Relaxed point defects in AgHgF3 (R3c)

Each is one defect in a periodic cell, named by the atoms that it adds and removes. Nearby atoms may have rearranged, and its site needn't be the most stable one. Unless it was free, the lattice is the bulk crystal's, which may come from another functional.

One F vacancy (Ag16F47Hg16, charge +1), loosely relaxed in r2SCAN:
79
Lattice="-6.2718 -3.6211 -8.5407 0 -7.2421 8.5407 -6.2718 3.6211 8.5407" pbc="T T T"
Hg -6.223 -3.776 -5.396
F -8.564 -3.352 -2.856
F -5.306 -5.743 -2.77
F -5.066 -1.736 -2.834
Ag -6.299 -3.668 -2.514
Hg -6.276 -7.244 -1.173
Hg -9.4 -1.817 -1.182
Hg -3.197 -1.831 -1.188
F -4.531 -3.559 -0.683
F -7.093 -5.186 -0.62
F -7.245 -2.105 -0.637
Hg -6.256 -3.592 0.973
F -11.63 -1.596 1.432
F -4.858 -5.312 1.496
F -8.414 -3.982 1.545
F -2.161 -3.908 1.523
F -5.434 -1.55 1.492
F -8.074 0.086 1.532
F -8.504 -7.123 1.649
F -5.39 -9.324 1.78
Ag -6.223 -7.133 1.764
Ag -9.345 -1.845 1.768
Ag -3.117 -1.795 1.786
F -1.75 0.186 1.754
Hg -9.383 -5.437 3.137
Hg -3.131 -5.413 3.137
Hg -6.288 0.008 3.148
F -10.218 -3.371 3.622
F -3.964 -3.373 3.649
F -7.623 -1.742 3.642
F -4.092 -0.352 3.628
F -4.561 -7.125 3.669
F -7.18 -5.76 3.693
F -1.36 -1.784 3.675
F -10.344 -0.272 3.671
Ag -6.26 -3.599 3.904
Hg -9.38 -1.831 5.264
Hg -3.152 -1.815 5.284
Hg -6.226 -7.098 5.372
F -8.394 -7.682 5.562
F -2.248 -7.565 5.778
F -11.671 -5.22 5.805
F -5.374 -5.064 5.766
F -8.057 -3.601 5.761
F -1.768 -3.549 5.8
F -5.33 -2.077 5.809
F -8.596 0.235 5.777
F -4.95 1.914 5.866
Ag -9.365 -5.5 6.064
Ag -3.091 -5.424 6.086
Ag -6.301 0.022 6.088
Hg -6.283 -3.599 7.41
F -10.22 -6.991 7.917
F -3.987 -7.015 7.917
F -7.629 -5.385 7.883
F -7.147 -1.575 7.906
F -4.471 0.047 7.911
F -1.336 -5.394 7.956
F -10.404 -3.94 8.011
F -4.085 -3.9 7.966
F -7.28 1.547 7.966
Ag -9.423 -1.818 8.204
Ag -3.104 -1.824 8.226
Ag -6.293 -7.237 8.257
Hg -9.447 -5.442 9.543
Hg -3.171 -5.447 9.508
Hg -6.259 -0.016 9.499
F -5.344 -5.73 10.09
F -8.595 -3.421 10.114
F -4.897 -1.762 10.055
Ag -6.286 -3.6 10.348
F -7.099 -5.186 12.235
F -4.479 -3.526 12.237
F -7.23 -2.112 12.218
Ag -3.309 -5.481 12.473
Ag -9.422 -5.374 12.452
Ag -6.224 -0.036 12.454
Hg -6.316 -3.6 13.834
Ag -6.264 -3.623 16.789

One Ag vacancy (Ag15F48Hg16, charge -1), loosely relaxed in r2SCAN:
79
Lattice="-6.2718 -3.6211 -8.5407 0 -7.2421 8.5407 -6.2718 3.6211 8.5407" pbc="T T T"
Hg -6.276 -3.619 -5.618
F -5.325 -5.773 -2.685
F -8.601 -3.369 -2.69
F -4.885 -1.735 -2.694
Ag -6.271 -3.621 -2.488
Hg -6.271 -7.353 -1.127
Hg -9.502 -1.763 -1.123
Hg -3.047 -1.75 -1.128
F -7.071 -5.242 -0.594
F -4.47 -3.497 -0.586
F -7.28 -2.122 -0.586
Hg -6.276 -3.626 0.96
F -8.58 -6.962 1.532
F -4.911 -5.353 1.549
F -2.223 -3.959 1.538
F -8.006 0.04 1.522
F -5.218 -9.231 1.649
F -8.445 -3.937 1.56
F -11.652 -1.738 1.65
F -5.451 -1.589 1.556
F -1.938 0.085 1.636
Ag -6.299 -7.218 1.814
Ag -9.378 -1.798 1.819
Ag -3.136 -1.844 1.819
Hg -9.412 -5.441 3.154
Hg -3.129 -5.437 3.155
Hg -6.278 0.005 3.152
F -7.07 -8.841 3.69
F -4.49 -7.144 3.711
F -7.211 -5.74 3.681
F -10.214 -3.405 3.709
F -3.964 -3.368 3.676
F -7.642 -1.748 3.681
F -1.344 -1.686 3.707
F -10.413 -0.32 3.704
F -4.118 -0.316 3.713
Ag -6.267 -3.622 3.92
Hg -6.27 -7.261 5.295
Hg -9.423 -1.807 5.298
Hg -3.119 -1.801 5.301
F -2.174 -7.532 5.73
F -11.698 -5.218 5.729
F -4.933 1.876 5.729
F -8.459 -7.558 5.771
F -5.417 -5.2 5.783
F -8.058 -3.574 5.782
F -1.766 -3.557 5.757
F -5.328 -2.101 5.792
F -8.577 0.239 5.761
Ag -9.411 -5.448 6.066
Ag -3.114 -5.424 6.069
Ag -6.28 0.014 6.069
Hg -6.273 -3.625 7.364
F -10.176 -6.955 7.915
F -4.002 -6.993 7.877
F -7.583 -5.385 7.924
F -1.44 -5.316 7.927
F -10.335 -3.895 7.886
F -4.098 -3.875 7.929
F -7.14 -1.605 7.922
F -4.477 0.036 7.889
F -7.219 1.418 7.928
Ag -6.265 -7.299 8.207
Ag -9.448 -1.786 8.209
Ag -3.09 -1.789 8.209
Hg -9.369 -5.445 9.501
Hg -3.147 -5.394 9.507
Hg -6.295 -0.035 9.504
F -5.318 -5.742 10.063
F -8.578 -3.397 10.06
F -4.913 -1.744 10.057
Ag -6.27 -3.619 10.307
F -7.151 -5.192 12.137
F -4.469 -3.595 12.146
F -7.196 -2.071 12.144
Ag -9.454 -5.458 12.457
Ag -3.09 -5.467 12.463
Ag -6.264 0.054 12.458
Hg -6.271 -3.622 13.757

One Hg vacancy (Ag16F48Hg15, charge -2), relaxed in r2SCAN:
79
Lattice="-6.2718 -3.6211 -8.5407 0 -7.2421 8.5407 -6.2718 3.6211 8.5407" pbc="T T T"
Ag -6.253 -3.599 -8.233
Ag -6.234 -6.819 -4.661
F -5.28 -5.746 -2.61
F -8.611 -3.417 -2.614
F -4.92 -1.687 -2.605
Ag -6.27 -3.61 -2.374
Hg -6.194 -7.36 -1.133
Hg -9.559 -1.811 -1.126
Hg -3.055 -1.674 -1.123
F -7.016 -5.28 -0.5
F -4.468 -3.407 -0.482
F -7.356 -2.151 -0.491
Hg -6.278 -3.625 1.046
F -7.992 0.025 1.433
F -8.584 -6.946 1.457
F -2.238 -3.965 1.458
F -11.59 -1.831 1.524
F -2.061 0.048 1.464
F -5.138 -9.093 1.556
F -4.865 -5.339 1.584
F -8.46 -3.979 1.6
F -5.493 -1.558 1.607
Ag -6.302 -7.169 1.793
Ag -3.189 -1.867 1.809
Ag -9.358 -1.822 1.789
Hg -9.479 -5.55 3.148
Hg -2.997 -5.439 3.139
Hg -6.365 0.109 3.151
F -7.013 -8.618 3.634
F -10.253 -0.493 3.641
F -7.263 -5.689 3.673
F -3.98 -3.442 3.679
F -7.581 -1.751 3.656
F -1.583 -1.703 3.659
F -4.38 -7.08 3.781
F -10.259 -3.535 3.755
F -4.229 -0.226 3.77
Ag -3.543 -9.205 3.873
Ag -6.262 -3.63 3.93
Ag -2.789 1.504 3.862
Hg -6.299 -7.212 5.271
Hg -9.377 -1.816 5.256
Hg -3.158 -1.844 5.275
F -11.675 -5.281 5.749
F -8.495 -7.61 5.839
F -2.109 -7.454 5.771
F -5.448 -5.188 5.794
F -8.048 -3.56 5.781
F -1.702 -3.555 5.816
F -5.329 -2.114 5.794
F -8.625 0.293 5.827
F -5.017 1.887 5.763
Ag -9.386 -5.487 6.052
Ag -3.108 -5.37 6.051
Ag -6.346 0.007 6.057
Hg -6.276 -3.62 7.397
F -4.025 -6.897 7.819
F -10.234 -3.913 7.815
F -4.552 -0.035 7.827
F -7.592 -5.405 7.883
F -4.081 -3.882 7.892
F -7.151 -1.586 7.883
F -10.289 -6.998 7.959
F -1.344 -5.363 7.977
F -7.202 1.524 7.955
Ag -6.252 -7.363 8.168
Ag -3.047 -1.76 8.166
Ag -9.506 -1.747 8.157
Hg -9.291 -5.417 9.524
Hg -3.192 -5.354 9.54
Hg -6.311 -0.1 9.537
F -5.396 -5.759 9.993
F -8.526 -3.302 9.955
F -4.865 -1.824 9.963
Ag -6.263 -3.633 10.28
F -7.358 -5.13 12.039
F -7.04 -1.935 12.041
F -4.412 -3.804 12.061
Hg -6.264 -3.622 13.585

One Hg vacancy (Ag16F48Hg15, charge -1, atomic moments summing to 1 μB), relaxed in r2SCAN:
79
Lattice="-6.2718 -3.6211 -8.5407 0 -7.2421 8.5407 -6.2718 3.6211 8.5407" pbc="T T T"
Ag -6.268 -3.595 -8.003
F -5.265 -5.745 -2.624
F -8.599 -3.427 -2.648
F -4.916 -1.663 -2.615
Ag -6.249 -3.603 -2.396
Hg -3.017 -1.72 -1.169
Hg -6.203 -7.329 -1.14
Hg -9.52 -1.791 -1.143
F -7.045 -5.28 -0.523
F -4.451 -3.394 -0.507
F -7.342 -2.13 -0.534
Hg -6.292 -3.602 1.012
F -8.568 -7.006 1.422
F -2.258 -3.905 1.447
F -1.958 -0.123 1.391
F -8.041 -0.021 1.374
F -5.463 -1.531 1.543
F -4.873 -5.296 1.581
F -8.482 -3.947 1.556
F -11.756 -1.705 1.62
F -5.081 -9.065 1.683
Ag -6.274 -7.14 1.79
Ag -9.459 -1.847 1.798
Ag -3.261 -1.831 1.987
Hg -9.464 -5.552 3.102
Hg -2.974 -5.432 3.108
Hg -6.411 0.095 3.114
F -7.124 -8.622 3.598
F -7.264 -5.686 3.636
F -7.58 -1.776 3.597
F -1.586 -1.794 3.648
F -10.257 -0.495 3.641
F -10.234 -3.537 3.744
F -3.973 -3.451 3.721
F -4.372 -7.045 3.797
F -4.268 -0.255 3.799
Ag -3.502 -9.19 3.879
Ag -6.253 -3.634 3.927
Ag -12.452 -3.178 3.871
Ag -2.882 1.508 3.862
Hg -6.323 -7.236 5.217
Hg -3.134 -1.866 5.326
Hg -9.347 -1.791 5.251
F -4.946 1.914 5.727
F -2.067 -7.44 5.773
F -11.697 -5.262 5.758
F -5.492 -5.216 5.817
F -8.045 -3.544 5.771
F -5.318 -2.11 5.809
F -8.554 0.31 5.759
F -8.518 -7.536 5.9
F -1.73 -3.613 5.88
Ag -9.417 -5.429 6.038
Ag -3.158 -5.422 6.039
Ag -6.278 0.036 6.036
Hg -6.271 -3.606 7.388
F -10.25 -3.94 7.842
F -7.169 -1.573 7.846
F -3.95 -6.935 7.876
F -7.608 -5.397 7.879
F -4.059 -3.922 7.878
F -4.547 0.034 7.899
F -7.166 1.551 7.948
Ag -6.231 -7.324 8.131
F -10.572 -7.089 8.092
F -1.116 -5.526 8.142
Ag -9.515 -1.75 8.156
Ag -3.086 -1.768 8.185
Hg -9.28 -5.42 9.505
Hg -3.153 -5.416 9.533
Hg -6.341 -0.093 9.517
F -8.515 -3.288 9.932
F -5.354 -5.777 10.006
F -4.886 -1.794 9.956
Ag -6.256 -3.643 10.25
F -7.346 -5.118 11.997
F -4.41 -3.786 12.021
F -7.019 -1.899 12.007
Hg -6.244 -3.614 13.541

One interstitial F atom (Ag16F49Hg16, charge +1), loosely relaxed in r2SCAN:
81
Lattice="-6.2718 -3.6211 -8.5407 0 -7.2421 8.5407 -6.2718 3.6211 8.5407" pbc="T T T"
Hg -6.266 -3.6 -5.555
F -5.4 -5.654 -2.868
F -8.625 -3.334 -2.832
Ag -6.324 -3.508 -2.563
F -4.889 -1.76 -2.379
Hg -6.299 -7.138 -1.248
Hg -9.38 -1.843 -1.074
F -7.18 -5.05 -0.862
Hg -3.074 -1.976 -0.921
F -7.24 -2.19 -0.515
F -4.464 -3.762 -0.426
F -8.123 -6.792 0.926
Hg -6.255 -3.77 1.001
F -5.436 -9.473 1.249
F -1.706 -0.067 1.309
F -2.205 -3.752 1.41
F -11.593 -1.611 1.429
F -5.275 -5.853 1.588
F -8.413 -3.985 1.644
F -5.553 -1.668 1.63
F -8.086 0.142 1.56
Ag -9.311 -1.801 1.805
Ag -3.269 -1.632 1.879
Ag -6.616 -7.492 2.183
Hg -3.16 -5.312 2.731
F -8.224 -8.707 2.909
Hg -6.361 0.059 3.163
Hg -9.456 -5.339 3.262
F -4.036 -3.355 3.543
F -10.349 -3.279 3.532
F -10.333 -0.18 3.566
F -5.632 -8.635 3.701
F -7.635 -1.743 3.684
F -1.373 -1.589 3.659
F -4.209 -0.337 3.789
F -7.345 -5.775 3.874
Ag -6.298 -3.642 3.94
Ag -3.239 -8.949 4.103
F -3.961 -6.705 4.243
Ag -3.505 1.823 4.304
Hg -9.492 -1.787 5.163
Hg -3.18 -1.837 5.265
Hg -6.067 -7.157 5.526
F -11.614 -5.127 5.624
F -8.264 -7.68 5.823
F -8.157 -3.525 5.835
F -1.861 -3.548 5.754
F -5.351 -2.133 5.831
F -8.626 0.179 5.847
F -5.46 -5.053 5.854
F -5.045 1.93 5.865
F -2.062 -7.732 6.063
Ag -9.317 -5.527 6.103
Ag -6.318 -0.045 6.07
Ag -3.099 -5.52 6.168
Hg -6.337 -3.619 7.443
F -10.173 -7.027 7.82
F -1.196 -5.39 7.778
F -4.407 -0.057 7.82
F -10.443 -3.936 7.876
F -7.136 1.344 7.934
F -4.045 -7.131 7.984
F -7.619 -5.409 7.976
F -7.039 -1.578 8.044
F -4.121 -3.886 8.062
Ag -9.323 -1.956 8.096
Ag -3.112 -1.78 8.317
Ag -6.3 -7.291 8.387
Hg -3.013 -5.482 9.295
Hg -9.537 -5.442 9.525
Hg -6.181 -0.029 9.595
F -8.54 -3.469 9.961
F -4.802 -1.787 10.074
F -5.079 -5.717 10.298
Ag -6.237 -3.682 10.351
F -7.221 -2.017 12.001
F -7.215 -5.119 12.215
F -4.497 -3.502 12.238
Ag -6.379 0.072 12.435
Hg -6.42 -3.413 13.736
Ag -6.217 -3.777 16.566

One interstitial F atom (Ag16F49Hg16, charge -1), loosely relaxed in r2SCAN:
81
Lattice="-6.2718 -3.6211 -8.5407 0 -7.2421 8.5407 -6.2718 3.6211 8.5407" pbc="T T T"
Hg -6.197 -3.746 -5.449
F -4.854 -1.679 -2.881
F -5.286 -5.665 -2.818
F -8.659 -3.266 -2.812
Ag -6.312 -3.507 -2.629
Hg -6.202 -7.086 -1.108
Hg -9.383 -1.755 -1.126
Hg -3.131 -1.834 -1.14
F -7.31 -4.952 -0.941
F -4.525 -3.567 -0.901
F -7.179 -2.048 -0.736
F -5.38 -5.89 0.717
Hg -6.259 -3.674 0.817
F -11.583 -1.519 1.384
F -8.39 -3.978 1.517
F -5.574 -1.508 1.455
F -1.787 -0.063 1.508
F -8.084 0.079 1.523
F -5.278 -9.447 1.608
F -8.708 -7.039 1.665
F -4.234 -3.842 1.798
Ag -9.299 -1.865 1.78
Ag -3.152 -1.835 1.812
Ag -6.406 -7.419 2.021
F -1.637 -3.779 2.052
Hg -3.051 -5.364 3.083
Hg -6.279 -0.027 3.115
Hg -9.435 -5.404 3.187
F -4.475 -7.031 3.612
F -10.257 -3.352 3.586
F -10.256 -0.276 3.599
F -7.155 -8.953 3.724
F -7.226 -5.681 3.707
F -7.586 -1.808 3.676
F -4.102 -0.446 3.673
F -1.362 -1.63 3.841
Ag -6.13 -3.622 4.019
F -3.836 -3.649 4.384
Hg -6.312 -7.265 5.243
Hg -9.384 -1.776 5.241
Hg -3.086 -1.756 5.456
F -8.513 -7.509 5.731
F -8.554 0.29 5.734
F -11.752 -5.16 5.806
F -8.073 -3.534 5.802
F -4.921 1.865 5.816
F -2.184 -7.512 5.86
F -5.341 -2.059 5.946
Ag -9.428 -5.429 6.035
F -5.543 -5.296 5.993
F -1.692 -3.55 5.972
Ag -6.293 0.008 6.031
Ag -3.151 -5.397 6.138
Hg -6.335 -3.569 7.446
F -10.271 -4.042 7.834
F -10.263 -6.99 7.893
F -7.249 -1.527 7.95
F -4.353 0.009 7.868
F -7.172 1.529 7.866
F -3.925 -7.032 7.967
F -7.64 -5.342 7.983
F -4.163 -3.974 8.011
F -1.27 -5.248 8.136
Ag -6.252 -7.186 8.191
Ag -9.503 -1.801 8.242
Ag -3.075 -1.985 8.285
Hg -6.082 0.023 9.384
Hg -9.423 -5.416 9.541
Hg -3.106 -5.49 9.566
F -8.584 -3.33 10.024
F -4.876 -1.804 10.026
F -5.3 -5.727 10.109
Ag -6.275 -3.634 10.358
F -7.106 -5.245 12.226
F -4.494 -3.575 12.228
F -7.182 -2.271 12.236
Ag -3.236 -5.501 12.436
Ag -9.41 -5.33 12.437
Ag -6.325 -0.02 12.546
Hg -6.251 -3.638 13.864
Ag -6.303 -3.563 16.735

One interstitial Ag atom (Ag17F48Hg16, charge +1), relaxed in r2SCAN:
81
Lattice="-6.2718 -3.6211 -8.5407 0 -7.2421 8.5407 -6.2718 3.6211 8.5407" pbc="T T T"
Hg -6.213 -3.537 -5.417
F -5.277 -5.708 -2.75
F -4.869 -1.727 -2.799
F -8.568 -3.33 -2.741
Ag -6.32 -3.597 -2.566
Hg -3.061 -1.722 -1.286
Hg -6.323 -7.18 -1.156
Hg -9.409 -1.775 -1.151
F -4.79 -3.534 -0.763
F -7.117 -5.153 -0.6
F -7.25 -2.047 -0.557
Ag -3.219 -3.77 0.57
Hg -6.434 -3.597 1.047
F -11.667 -1.408 1.422
F -5.365 -9.257 1.507
F -8.574 -7.004 1.515
F -8.603 -3.97 1.464
F -8 0.029 1.456
F -1.68 0.123 1.486
F -4.852 -5.23 1.632
F -5.409 -1.646 1.622
Ag -6.279 -7.112 1.767
Ag -9.39 -1.813 1.756
F -1.713 -3.89 2.009
Ag -3.171 -1.482 2.048
Hg -9.451 -5.438 3.14
Hg -6.354 0 3.135
Hg -3.116 -5.5 3.322
F -7.152 -8.769 3.635
F -4.578 -7.185 3.621
F -7.255 -5.688 3.631
F -10.326 -3.367 3.551
F -7.63 -1.822 3.601
F -10.284 -0.254 3.554
F -3.887 -3.358 3.673
F -1.378 -1.56 3.747
Ag -6.178 -3.659 3.917
F -4.22 -0.22 3.857
Hg -9.418 -1.826 5.139
Hg -6.304 -7.255 5.245
Hg -3.166 -1.757 5.348
F -2.218 -7.437 5.705
F -8.042 -3.622 5.716
F -8.464 -7.509 5.791
F -5.427 -5.234 5.781
F -11.741 -5.122 5.816
F -1.798 -3.502 5.785
F -5.365 -2.178 5.832
F -8.573 0.208 5.77
F -4.924 1.924 5.807
Ag -9.475 -5.452 6.041
Ag -6.257 0.018 6.033
Ag -3.149 -5.357 6.146
Hg -6.261 -3.655 7.383
F -4.411 -0.001 7.778
F -10.256 -6.984 7.9
F -1.41 -5.312 7.927
Ag -8.928 -2.542 7.937
F -7.093 -1.403 7.949
F -7.18 1.518 7.916
F -3.963 -7.044 7.977
F -7.694 -5.295 7.986
F -10.454 -4.022 8.004
F -4.121 -3.958 7.957
Ag -6.255 -7.203 8.187
Ag -3.115 -1.902 8.191
Hg -5.971 0.114 9.505
Hg -9.454 -5.545 9.616
Hg -3.139 -5.427 9.589
F -4.935 -1.816 9.992
F -5.324 -5.757 10.075
F -8.643 -3.439 10.18
Ag -6.312 -3.635 10.322
F -7.115 -5.182 12.187
F -4.517 -3.556 12.163
F -7.202 -2.156 12.271
Ag -9.399 -5.377 12.465
Ag -3.135 -5.4 12.487
Ag -6.345 0.07 12.493
Hg -6.243 -3.598 13.819
Ag -6.298 -3.537 16.687

One interstitial Ag atom (Ag17F48Hg16, charge +2, atomic moments summing to 1 μB), loosely relaxed in r2SCAN:
81
Lattice="-6.2718 -3.6211 -8.5407 0 -7.2421 8.5407 -6.2718 3.6211 8.5407" pbc="T T T"
Hg -6.241 -3.511 -5.427
F -5.396 -5.674 -2.822
F -8.465 -3.327 -2.84
F -4.922 -1.749 -2.822
Ag -6.321 -3.584 -2.333
Hg -3.063 -1.713 -1.371
Hg -6.32 -7.208 -1.154
Hg -9.387 -1.771 -1.158
F -4.654 -3.612 -0.814
F -7.206 -2.096 -0.573
F -7.076 -5.155 -0.543
Ag -3.148 -3.771 0.605
Hg -6.431 -3.608 1.12
F -11.698 -1.412 1.429
F -8.003 0.025 1.413
F -5.381 -9.228 1.482
F -8.554 -6.999 1.521
F -8.616 -3.948 1.46
F -1.736 0.116 1.512
F -4.803 -5.199 1.599
F -5.34 -1.672 1.564
Ag -6.262 -7.064 1.77
Ag -9.412 -1.79 1.753
F -1.667 -3.893 2.051
Ag -3.197 -1.528 2.137
Hg -9.463 -5.423 3.133
Hg -6.365 0.001 3.106
Hg -3.086 -5.532 3.357
F -10.379 -3.365 3.528
F -7.164 -8.767 3.632
F -4.588 -7.18 3.598
F -7.259 -5.654 3.632
F -7.634 -1.808 3.574
F -10.331 -0.223 3.551
F -3.878 -3.398 3.716
F -1.381 -1.594 3.688
F -4.222 -0.237 3.855
Ag -6.184 -3.631 3.963
Ag -0.149 -3.543 3.974
Hg -9.485 -1.831 5.102
Hg -6.306 -7.229 5.219
Hg -3.181 -1.743 5.384
F -2.205 -7.41 5.664
F -8.081 -3.567 5.733
F -8.456 -7.517 5.817
F -5.432 -5.225 5.794
F -11.731 -5.103 5.793
F -1.829 -3.481 5.832
F -8.592 0.171 5.77
F -4.93 1.906 5.81
F -5.375 -2.175 5.853
Ag -9.464 -5.45 6.035
Ag -6.274 0.02 6.03
Ag -3.159 -5.369 6.176
Hg -6.259 -3.658 7.399
F -4.344 -0.01 7.729
F -10.287 -6.997 7.883
F -1.406 -5.328 7.923
Ag -8.893 -2.538 7.941
F -3.96 -7.084 7.973
F -7.711 -5.287 7.966
F -10.442 -3.964 7.977
F -4.122 -3.965 7.979
F -7.099 -1.373 7.959
F -7.241 1.499 7.962
Ag -6.257 -7.179 8.166
Ag -3.094 -1.925 8.212
Hg -5.913 0.117 9.477
Hg -9.477 -5.543 9.585
Hg -3.136 -5.42 9.593
F -4.948 -1.822 9.971
F -5.321 -5.777 10.073
F -8.643 -3.45 10.191
Ag -6.311 -3.651 10.326
F -4.496 -3.567 12.143
F -7.102 -5.186 12.196
F -7.162 -2.164 12.264
Ag -9.385 -5.365 12.447
Ag -3.151 -5.397 12.516
Hg -6.212 -3.591 13.826
Ag -6.332 -3.564 16.703

One interstitial Hg atom (Ag16F48Hg17, charge +2), loosely relaxed in r2SCAN:
81
Lattice="-6.2718 -3.6211 -8.5407 0 -7.2421 8.5407 -6.2718 3.6211 8.5407" pbc="T T T"
Hg -6.174 -3.424 -5.408
F -5.008 -1.848 -3.114
F -5.227 -5.74 -2.703
F -8.616 -3.302 -2.702
Ag -6.369 -3.711 -2.502
Hg -3.112 -1.577 -1.719
Hg -6.319 -7.262 -1.106
Hg -9.426 -1.737 -1.146
F -4.718 -3.391 -0.816
F -7.057 -5.18 -0.555
F -7.266 -2.087 -0.542
Hg -3.019 -3.579 0.444
Hg -6.415 -3.623 1.069
F -11.72 -1.368 1.43
F -8.017 -0.025 1.405
F -5.376 -9.162 1.494
F -8.474 -6.998 1.464
F -4.598 -5.104 1.504
F -8.583 -3.985 1.473
F -1.735 0.095 1.558
Ag -9.42 -1.858 1.746
F -5.329 -1.742 1.677
Ag -6.208 -6.945 1.753
F -1.672 -3.815 2.104
Ag -3.148 -1.518 2.258
Hg -9.443 -5.499 3.124
Hg -6.39 -0.025 3.091
Hg -2.984 -5.54 3.342
F -10.339 -3.417 3.509
F -10.24 -0.24 3.5
F -7.234 -8.713 3.557
F -4.618 -7.05 3.57
F -7.247 -5.616 3.633
F -7.625 -1.855 3.607
F -3.829 -3.396 3.779
F -1.316 -1.452 3.89
Ag -6.121 -3.646 3.965
Ag -0.078 -3.479 4.001
F -4.318 -0.266 3.971
Hg -9.431 -1.849 5.079
Hg -6.368 -7.263 5.198
F -2.256 -7.187 5.449
Hg -3.171 -1.752 5.44
F -8.533 -7.502 5.759
F -11.729 -5.092 5.789
F -8.041 -3.561 5.799
F -1.741 -3.467 5.827
F -8.587 0.193 5.845
F -5.493 -5.303 5.876
F -5.358 -2.247 5.925
F -5.061 1.916 5.889
Ag -9.466 -5.414 6.012
Ag -3.24 -5.18 6.149
Ag -6.25 -0.061 6.085
Hg -6.287 -3.698 7.462
F -10.416 -7.007 7.814
F -4.408 -0.004 7.806
F -3.932 -7.14 7.919
F -7.725 -5.377 7.942
F -1.447 -5.381 7.891
F -10.434 -3.986 7.995
Ag -8.906 -2.547 8.02
F -4.142 -3.96 8.051
F -7.129 -1.365 8.071
F -7.445 1.417 8.14
Ag -6.232 -7.258 8.162
Ag -3.086 -1.899 8.22
Hg -9.5 -5.637 9.499
Hg -3.106 -5.428 9.608
Hg -5.841 0.106 9.622
F -5.291 -5.842 10.045
F -4.911 -1.873 9.97
F -8.613 -3.556 10.219
Ag -6.286 -3.715 10.325
F -4.49 -3.629 12.104
F -7.129 -5.225 12.216
F -7.046 -2.135 12.153
Ag -9.426 -5.296 12.294
Ag -3.177 -5.486 12.51
Hg -6.204 -3.555 13.786
Ag -6.455 -3.665 16.687

F in place of one Ag atom (Ag15F49Hg16, charge -2), relaxed in r2SCAN:
80
Lattice="-6.2718 -3.6211 -8.5407 0 -7.2421 8.5407 -6.2718 3.6211 8.5407" pbc="T T T"
Hg -6.224 -3.621 -5.998
F -5.339 -5.762 -2.713
F -8.558 -3.49 -2.576
F -4.883 -1.734 -2.552
Ag -6.225 -3.63 -2.293
Hg -6.167 -7.584 -1.315
Hg -9.575 -1.899 -1.059
Hg -2.964 -1.651 -1.137
F -6.841 -5.415 -0.446
F -4.345 -3.408 -0.44
F -7.352 -2.167 -0.418
Hg -6.22 -3.677 1.015
F -5.37 -9.079 1.346
F -1.942 0.059 1.346
F -11.476 -1.734 1.404
F -4.793 -5.338 1.639
F -8.377 -4.122 1.606
F -2.148 -4.003 1.559
F -5.459 -1.632 1.638
F -8.024 0.091 1.603
Ag -6.401 -7.05 1.815
Ag -9.184 -1.879 1.782
Ag -3.125 -1.89 1.775
F -8.679 -7.158 2.088
Hg -3.062 -5.506 3.227
Hg -6.234 0.007 3.222
Hg -9.506 -5.391 3.362
F -1.293 -1.614 3.532
F -4.504 -7.221 3.608
F -10.131 -3.22 3.567
F -10.447 -0.266 3.605
F -3.917 -3.393 3.653
F -7.585 -1.735 3.748
F -4.014 -0.293 3.67
F -6.932 -9.049 3.781
F -7.242 -5.695 3.875
Ag -6.207 -3.635 3.945
Ag -9.25 -9.08 3.999
Hg -3.051 -1.83 5.223
Hg -6.18 -7.281 5.256
F -11.327 -4.995 5.321
Hg -9.469 -1.765 5.279
F -1.668 -3.585 5.529
F -2.339 -7.602 5.559
F -8.144 -3.607 5.737
F -4.873 1.739 5.747
F -5.247 -5.229 5.801
F -5.266 -2.146 5.753
F -8.582 0.227 5.765
F -8.326 -7.729 5.9
Ag -9.329 -5.663 6.145
Ag -6.274 -0.053 6.065
Ag -2.929 -5.428 6.156
F -0.583 -6.192 7.103
Hg -6.399 -3.671 7.238
F -10.272 -3.923 7.837
F -7.168 -1.591 7.84
F -3.988 -6.898 7.87
F -7.6 -5.481 7.894
F -4.413 -0.213 7.884
F -7.158 1.428 7.893
F -10.15 -7.064 7.984
F -1.962 -4.22 8.115
Ag -6.251 -7.376 8.218
Ag -9.467 -1.805 8.225
Ag -2.924 -1.973 8.276
F -4.55 -3.701 8.453
Hg -6.266 -0.06 9.436
Hg -9.412 -5.459 9.512
Hg -3.274 -5.39 9.608
F -5.416 -5.874 10.058
F -8.559 -3.437 10.054
F -4.926 -1.628 10.307
Ag -6.239 -3.615 10.378
F -7.046 -5.178 12.233
F -7.178 -2.085 12.202
F -4.528 -3.685 12.276
Ag -6.207 0.132 12.308
Ag -9.399 -5.512 12.415
Hg -6.203 -3.624 13.862
